Relaxed structures: Fm-3m Al(111) on Fd-3m NdMg2(111)

19 cells of Al(111) on 4 of NdMg2(111), with [2-53] along [10-1]; the film is strained by −0.2% and −0.2% in the plane and +0.3% along its normal. The learned potential PET-MAD placed the film on the substrate, for up to three pairs of terminations. DFT then relaxed up to 6 Å on each side of the interface, with the rest of the substrate held and the rest of the film rigid, and the same atoms of each slab alone.

The interface (Al114Mg48Nd24), relaxed in r2SCAN+rVV10:
186
Lattice="12.237 0 0 -6.1185 10.5976 0 0 0 40.32" pbc="T T F"
Mg 1.524 0.881 6.764
Mg 4.567 0.88 6.763
Mg 7.642 0.881 6.764
Mg 10.685 0.88 6.763
Mg 3.047 3.517 6.767
Mg 9.165 3.517 6.767
Mg -1.536 6.18 6.764
Mg 1.508 6.179 6.763
Mg 4.583 6.18 6.764
Mg 7.626 6.179 6.763
Mg -0.013 8.816 6.767
Mg 6.106 8.816 6.767
Nd -0.014 3.526 8.587
Nd 6.104 3.526 8.587
Nd -3.073 8.825 8.587
Nd 3.045 8.825 8.587
Mg 3.054 1.761 9.24
Mg 9.172 1.761 9.24
Mg -0.005 7.06 9.24
Mg 6.113 7.06 9.24
Nd 6.112 0.003 9.783
Nd 12.231 0.003 9.783
Nd 3.053 5.302 9.783
Nd 9.172 5.302 9.783
Mg 3.059 0 11.739
Mg 9.178 0 11.739
Mg -1.53 2.649 11.739
Mg 1.53 2.649 11.739
Mg 4.589 2.649 11.739
Mg 7.648 2.649 11.739
Mg 0 5.299 11.739
Mg 6.119 5.299 11.739
Mg -4.589 7.948 11.739
Mg -1.53 7.948 11.739
Mg 1.53 7.948 11.739
Mg 4.589 7.948 11.739
Nd 0 0 13.612
Nd 6.119 0 13.612
Nd -3.059 5.299 13.612
Nd 3.059 5.299 13.612
Mg 0 3.533 14.237
Mg 6.119 3.533 14.237
Mg -3.059 8.831 14.237
Mg 3.059 8.831 14.237
Nd 3.058 1.765 14.888
Nd 9.18 1.765 14.908
Nd 0.008 7.077 14.906
Nd 6.108 7.073 14.908
Mg -0.007 1.734 16.699
Mg 6.124 1.754 16.693
Mg -1.568 4.438 16.675
Mg 1.534 4.446 16.696
Mg 4.548 4.447 16.699
Mg 7.661 4.449 16.683
Mg -3.057 7.048 16.686
Mg -4.62 9.72 16.688
Mg -1.498 9.738 16.698
Mg 3.037 7.073 16.817
Mg 1.532 9.739 16.805
Mg 4.593 9.71 16.81
Nd 3.049 1.789 18.893
Nd 9.273 1.842 19.091
Nd 6.099 6.952 19.09
Nd -0.098 7.132 19.082
Mg -3.07 5.322 19.323
Mg 0.12 0.005 19.359
Mg 6.051 0.124 19.355
Nd -0.058 3.564 19.438
Nd 6.124 3.56 19.441
Mg 2.976 5.203 19.362
Nd -3.081 8.835 19.441
Nd 3.051 8.867 19.756
Al 4.026 0.43 21.73
Al 1.387 1.653 21.736
Al 3.763 3.316 21.737
Al 8.468 3.789 21.761
Al -1.366 5.507 21.76
Al 8.2 6.723 21.771
Al 3.494 6.221 21.919
Al 0.55 9.834 21.94
Al 5.142 10.567 21.936
Al 8.776 0.955 22.043
Al 6.261 2.029 22.026
Al 1.265 4.477 21.99
Al 5.982 5.068 22.045
Al 0.944 7.19 22.029
Al 5.59 7.883 22.03
Al -1.69 8.248 22.047
Al -4.463 9.518 22.023
Al -1.229 2.7 22.064
Al 3.061 8.867 22.555
Al 2.409 0.344 24.236
Al 4.648 1.982 24.234
Al 2.113 3.104 24.226
Al -3.065 5.341 24.15
Al 7.231 0.868 24.315
Al -0.141 1.457 24.268
Al 9.457 2.599 24.301
Al 6.929 3.671 24.297
Al -0.493 4.234 24.293
Al 4.36 4.764 24.255
Al 1.786 5.902 24.302
Al 6.651 6.462 24.297
Al -0.832 6.969 24.305
Al -3.387 8.12 24.3
Al 6.266 9.255 24.315
Al -1.16 9.81 24.264
Al 4.092 7.498 24.445
Al 1.343 8.674 24.439
Al 3.735 10.455 24.438
Al 0.798 0.119 26.617
Al 5.629 0.677 26.617
Al 10.459 1.234 26.617
Al 3.053 1.792 26.617
Al 7.883 2.35 26.617
Al 0.476 2.908 26.617
Al 5.307 3.466 26.617
Al -2.1 4.023 26.617
Al 2.731 4.581 26.617
Al 7.561 5.139 26.617
Al 0.154 5.697 26.617
Al 4.985 6.254 26.617
Al -2.422 6.812 26.617
Al 2.409 7.37 26.617
Al 7.239 7.928 26.617
Al -0.168 8.485 26.617
Al 4.663 9.043 26.617
Al -2.744 9.601 26.617
Al 2.087 10.159 26.617
Al 4.019 0.491 28.92
Al 8.849 1.049 28.92
Al 1.442 1.606 28.92
Al 6.273 2.164 28.92
Al -1.134 2.722 28.92
Al 3.697 3.28 28.92
Al 8.527 3.837 28.92
Al 1.12 4.395 28.92
Al 5.951 4.953 28.92
Al -1.456 5.511 28.92
Al 3.375 6.069 28.92
Al 8.205 6.626 28.92
Al 0.798 7.184 28.92
Al 5.629 7.742 28.92
Al -1.778 8.3 28.92
Al 3.053 8.857 28.92
Al -4.354 9.415 28.92
Al 0.476 9.973 28.92
Al 5.307 10.531 28.92
Al 2.415 0.308 31.22
Al 7.245 0.866 31.22
Al -0.161 1.423 31.22
Al 4.669 1.981 31.22
Al 9.499 2.539 31.22
Al 2.093 3.097 31.22
Al 6.923 3.655 31.22
Al -0.484 4.212 31.22
Al 4.347 4.77 31.22
Al -3.06 5.328 31.22
Al 1.771 5.886 31.22
Al 6.601 6.443 31.22
Al -0.806 7.001 31.22
Al 4.025 7.559 31.22
Al -3.382 8.117 31.22
Al 1.449 8.674 31.22
Al 6.279 9.232 31.22
Al -1.128 9.79 31.22
Al 3.703 10.348 31.22
Al 0.809 0.122 33.541
Al 5.64 0.68 33.541
Al 10.47 1.238 33.541
Al 3.064 1.796 33.541
Al 7.894 2.353 33.541
Al 0.487 2.911 33.541
Al 5.318 3.469 33.541
Al -2.089 4.027 33.541
Al 2.742 4.585 33.541
Al 7.572 5.142 33.541
Al 0.165 5.7 33.541
Al 4.996 6.258 33.541
Al -2.411 6.816 33.541
Al 2.42 7.373 33.541
Al 7.25 7.931 33.541
Al -0.157 8.489 33.541
Al 4.674 9.047 33.541
Al -2.733 9.604 33.541
Al 2.097 10.162 33.541

The strained slab of Fm-3m Al(111) alone (Al114), relaxed in r2SCAN+rVV10:
114
Lattice="12.237 0 0 -6.1185 10.5976 0 0 0 25.6" pbc="T T F"
Al 4.051 0.517 6.997
Al 8.881 1.075 6.997
Al 1.475 1.633 6.997
Al 6.305 2.191 6.997
Al -1.102 2.748 6.997
Al 3.729 3.306 6.997
Al 8.559 3.864 6.997
Al 1.153 4.422 6.997
Al 5.983 4.979 6.997
Al -1.424 5.537 6.997
Al 3.407 6.095 6.997
Al 8.237 6.653 6.997
Al 0.831 7.21 6.997
Al 5.661 7.768 6.997
Al -1.746 8.326 6.997
Al 3.085 8.884 6.997
Al -4.322 9.442 6.997
Al 0.509 9.999 6.997
Al 5.339 10.557 6.997
Al 2.429 0.329 9.348
Al 7.259 0.887 9.348
Al -0.147 1.445 9.348
Al 4.683 2.002 9.348
Al 9.513 2.56 9.348
Al 2.107 3.118 9.348
Al 6.937 3.676 9.348
Al -0.469 4.233 9.348
Al 4.361 4.791 9.348
Al -3.046 5.349 9.348
Al 1.785 5.907 9.348
Al 6.615 6.465 9.348
Al -0.791 7.022 9.348
Al 4.039 7.58 9.348
Al -3.368 8.138 9.348
Al 1.463 8.695 9.348
Al 6.293 9.253 9.348
Al -1.113 9.811 9.348
Al 3.717 10.369 9.348
Al 0.812 0.141 11.648
Al 5.642 0.699 11.648
Al 10.472 1.256 11.648
Al 3.066 1.814 11.648
Al 7.896 2.372 11.648
Al 0.49 2.93 11.648
Al 5.32 3.487 11.648
Al -2.087 4.045 11.648
Al 2.744 4.603 11.648
Al 7.574 5.161 11.648
Al 0.168 5.719 11.648
Al 4.998 6.276 11.648
Al -2.409 6.834 11.648
Al 2.422 7.392 11.648
Al 7.252 7.95 11.648
Al -0.154 8.507 11.648
Al 4.676 9.065 11.648
Al -2.731 9.623 11.648
Al 2.1 10.181 11.648
Al 4.032 0.513 13.951
Al 8.862 1.071 13.951
Al 1.456 1.628 13.951
Al 6.286 2.186 13.951
Al -1.121 2.744 13.951
Al 3.71 3.302 13.951
Al 8.54 3.859 13.951
Al 1.134 4.417 13.951
Al 5.964 4.975 13.951
Al -1.443 5.533 13.951
Al 3.388 6.091 13.951
Al 8.218 6.648 13.951
Al 0.812 7.206 13.951
Al 5.642 7.764 13.951
Al -1.765 8.322 13.951
Al 3.066 8.879 13.951
Al -4.341 9.437 13.951
Al 0.49 9.995 13.951
Al 5.32 10.553 13.951
Al 2.428 0.33 16.251
Al 7.258 0.888 16.251
Al -0.148 1.446 16.251
Al 4.682 2.003 16.251
Al 9.512 2.561 16.251
Al 2.106 3.119 16.251
Al 6.936 3.677 16.251
Al -0.47 4.234 16.251
Al 4.36 4.792 16.251
Al -3.047 5.35 16.251
Al 1.784 5.908 16.251
Al 6.614 6.465 16.251
Al -0.792 7.023 16.251
Al 4.038 7.581 16.251
Al -3.369 8.139 16.251
Al 1.462 8.696 16.251
Al 6.292 9.254 16.251
Al -1.114 9.812 16.251
Al 3.716 10.37 16.251
Al 0.823 0.144 18.572
Al 5.653 0.702 18.572
Al 10.483 1.26 18.572
Al 3.077 1.818 18.572
Al 7.907 2.376 18.572
Al 0.501 2.933 18.572
Al 5.331 3.491 18.572
Al -2.076 4.049 18.572
Al 2.755 4.606 18.572
Al 7.585 5.164 18.572
Al 0.178 5.722 18.572
Al 5.009 6.28 18.572
Al -2.398 6.838 18.572
Al 2.433 7.395 18.572
Al 7.263 7.953 18.572
Al -0.144 8.511 18.572
Al 4.687 9.069 18.572
Al -2.72 9.626 18.572
Al 2.111 10.184 18.572

The interface (Al114Mg48Nd24), relaxed in r2SCAN+rVV10:
186
Lattice="12.237 0 0 -6.1185 10.5976 0 0 0 40.32" pbc="T T F"
Nd 3.053 1.756 6.75
Nd 9.171 1.756 6.75
Nd -0.007 7.055 6.75
Nd 6.112 7.055 6.75
Mg 3.052 5.294 7.078
Mg 9.171 5.294 7.078
Mg -0.007 10.592 7.078
Mg 6.112 10.592 7.078
Nd 0.001 3.53 7.826
Nd 6.119 3.53 7.826
Nd -3.058 8.829 7.826
Nd 3.06 8.829 7.826
Mg 1.53 0.879 9.699
Mg 4.589 0.881 9.703
Mg 7.649 0.879 9.699
Mg 10.708 0.881 9.703
Mg 3.062 3.53 9.696
Mg 9.181 3.53 9.696
Mg -1.529 6.177 9.699
Mg 1.53 6.18 9.703
Mg 4.59 6.177 9.699
Mg 7.648 6.18 9.703
Mg 0.003 8.829 9.696
Mg 6.121 8.829 9.696
Nd 0 3.533 11.603
Nd 6.119 3.533 11.603
Nd -3.059 8.831 11.603
Nd 3.059 8.831 11.603
Mg 3.059 1.766 12.228
Mg 9.178 1.766 12.228
Mg 0 7.065 12.228
Mg 6.119 7.065 12.228
Nd 0 0 12.852
Nd 6.119 0 12.852
Nd -3.059 5.299 12.852
Nd 3.059 5.299 12.852
Mg 3.059 0 14.726
Mg 9.178 0 14.726
Mg -1.53 2.649 14.726
Mg 1.53 2.649 14.726
Mg 4.589 2.649 14.726
Mg 7.648 2.649 14.726
Mg 0 5.299 14.726
Mg 6.119 5.299 14.726
Mg -4.589 7.948 14.726
Mg -1.53 7.948 14.726
Mg 1.53 7.948 14.726
Mg 4.589 7.948 14.726
Nd -0.001 0.032 16.562
Nd -3.007 5.288 16.572
Nd 3.046 5.265 16.569
Nd 0.014 10.593 16.625
Mg 0.007 3.529 17.231
Mg 6.148 3.524 17.18
Mg 3.049 8.814 17.167
Mg -3.054 8.861 17.176
Nd 6.102 7.084 17.707
Nd 3.044 1.796 18.036
Nd 9.151 1.785 18.038
Nd -0.028 7.07 18.023
Mg 0.024 1.674 19.592
Mg 6.019 1.773 19.608
Mg -1.629 4.391 19.614
Mg 1.564 4.529 19.61
Mg 4.665 4.509 19.57
Mg 7.647 4.569 19.584
Mg 3.163 7.018 19.564
Mg -3.152 7.121 19.575
Mg 4.597 9.638 19.553
Mg -4.705 9.681 19.569
Mg -1.505 9.657 19.596
Mg 1.579 9.755 19.587
Al 6.113 7.119 21.006
Al 9.322 0.493 21.72
Al 1.936 1.019 21.787
Al 4.126 2.683 21.79
Al 8.984 3.224 21.838
Al 1.253 6.619 21.774
Al -1.284 7.689 21.805
Al 6.329 4.363 22.083
Al 3.807 5.535 22.09
Al 8.637 5.973 22.105
Al 3.558 8.345 22.057
Al -3.839 8.738 22.075
Al 5.843 9.956 22.08
Al 6.789 1.554 22.216
Al -0.726 2.183 22.175
Al 1.594 3.745 22.222
Al -0.918 4.977 22.19
Al 0.89 9.377 22.203
Al -1.621 10.567 22.179
Al 3.506 1.224 24.345
Al 2.865 6.795 24.347
Al 5.163 8.434 24.339
Al 6.1 0.09 24.438
Al 10.926 0.625 24.356
Al 8.392 1.756 24.359
Al 0.952 2.29 24.402
Al 5.752 2.891 24.381
Al -1.645 3.444 24.404
Al 3.225 3.991 24.381
Al 8.028 4.526 24.36
Al 0.644 5.12 24.405
Al 5.457 5.699 24.359
Al -1.96 6.24 24.378
Al 7.681 7.33 24.355
Al 0.298 7.872 24.351
Al -2.268 8.988 24.366
Al 2.58 9.58 24.372
Al -4.826 10.135 24.355
Al 7.716 0.304 26.678
Al 0.309 0.862 26.678
Al 5.14 1.42 26.678
Al 9.97 1.978 26.678
Al 2.563 2.536 26.678
Al 7.394 3.093 26.678
Al -0.013 3.651 26.678
Al 4.817 4.209 26.678
Al -2.589 4.767 26.678
Al 2.241 5.324 26.678
Al 7.072 5.882 26.678
Al -0.335 6.44 26.678
Al 4.495 6.998 26.678
Al -2.911 7.556 26.678
Al 1.919 8.113 26.678
Al 6.75 8.671 26.678
Al -0.657 9.229 26.678
Al 4.173 9.787 26.678
Al -3.233 10.344 26.678
Al 9.326 0.49 28.982
Al 1.919 1.048 28.982
Al 6.75 1.606 28.982
Al -0.657 2.164 28.982
Al 4.173 2.721 28.982
Al 9.004 3.279 28.982
Al 1.597 3.837 28.982
Al 6.428 4.395 28.982
Al -0.979 4.953 28.982
Al 3.851 5.51 28.982
Al 8.682 6.068 28.982
Al 1.275 6.626 28.982
Al 6.106 7.184 28.982
Al -1.301 7.741 28.982
Al 3.529 8.299 28.982
Al -3.877 8.857 28.982
Al 0.953 9.415 28.982
Al 5.784 9.973 28.982
Al -1.623 10.53 28.982
Al 6.111 0.115 31.281
Al 10.942 0.673 31.281
Al 3.535 1.23 31.281
Al 8.366 1.788 31.281
Al 0.959 2.346 31.281
Al 5.789 2.904 31.281
Al -1.617 3.461 31.281
Al 3.213 4.019 31.281
Al 8.043 4.577 31.281
Al 0.637 5.135 31.281
Al 5.467 5.692 31.281
Al -1.939 6.25 31.281
Al 2.891 6.808 31.281
Al 7.721 7.366 31.281
Al 0.315 7.924 31.281
Al 5.145 8.481 31.281
Al -2.261 9.039 31.281
Al 2.569 9.597 31.281
Al -4.838 10.155 31.281
Al 7.724 0.297 33.602
Al 0.318 0.855 33.602
Al 5.148 1.412 33.602
Al 9.978 1.97 33.602
Al 2.572 2.528 33.602
Al 7.402 3.086 33.602
Al -0.004 3.643 33.602
Al 4.826 4.201 33.602
Al -2.581 4.759 33.602
Al 2.25 5.317 33.602
Al 7.08 5.875 33.602
Al -0.327 6.432 33.602
Al 4.504 6.99 33.602
Al -2.903 7.548 33.602
Al 1.928 8.105 33.602
Al 6.758 8.663 33.602
Al -0.648 9.221 33.602
Al 4.182 9.779 33.602
Al -3.225 10.337 33.602
